Relaxed surfaces of SnErZr2 (Cmcm)

Miller indices refer to the conventional cell with roughly a = 6.5 Å, b = 11.6 Å, c = 5.3 Å. A slab's termination, or an adsorbate's site, needn't be the most stable one. Unless it was free, the lattice is the bulk crystal's, which may come from another functional.

A (010) slab (4 Er, 4 Sn and 8 Zr atoms), relaxed in RPBE:
16
Lattice="5.2792 0 0 0 6.4034 0 0 0 25.2125" pbc="T T F"
Er 3.959 0 7.476
Sn 3.959 3.202 7.819
Zr 1.32 1.596 8.811
Zr 1.32 4.808 8.811
Zr 3.959 1.589 10.499
Zr 3.959 4.814 10.499
Sn 1.32 3.202 11.552
Er 1.32 0 11.784
Er 3.959 3.202 13.428
Sn 3.959 0 13.66
Zr 1.32 1.613 14.713
Zr 1.32 4.791 14.713
Zr 3.959 1.606 16.401
Zr 3.959 4.797 16.401
Sn 1.32 0 17.394
Er 1.32 3.202 17.737

A (010) slab with CO added as an adsorbate (1 C, 4 Er, 1 O, 4 Sn and 8 Zr atoms), relaxed in RPBE with the first 10 atoms held:
18
Lattice="5.2792 0 0 0 6.4034 0 0 0 25.2125" pbc="T T F"
Er 3.959 0 6.226
Sn 3.959 3.202 6.569
Zr 1.32 1.596 7.561
Zr 1.32 4.808 7.561
Zr 3.959 1.589 9.249
Zr 3.959 4.814 9.249
Sn 1.32 3.202 10.302
Er 1.32 0 10.534
Er 3.959 3.202 12.178
Sn 3.959 0 12.41
Zr 1.306 1.556 13.35
Zr 1.329 4.761 13.444
Zr 3.941 1.832 15.198
Zr 4.031 5.01 15.286
Sn 1.387 0.128 16.045
C 4.106 3.215 16.721
Er 1.302 3.274 16.653
O 4.659 4.232 17.415
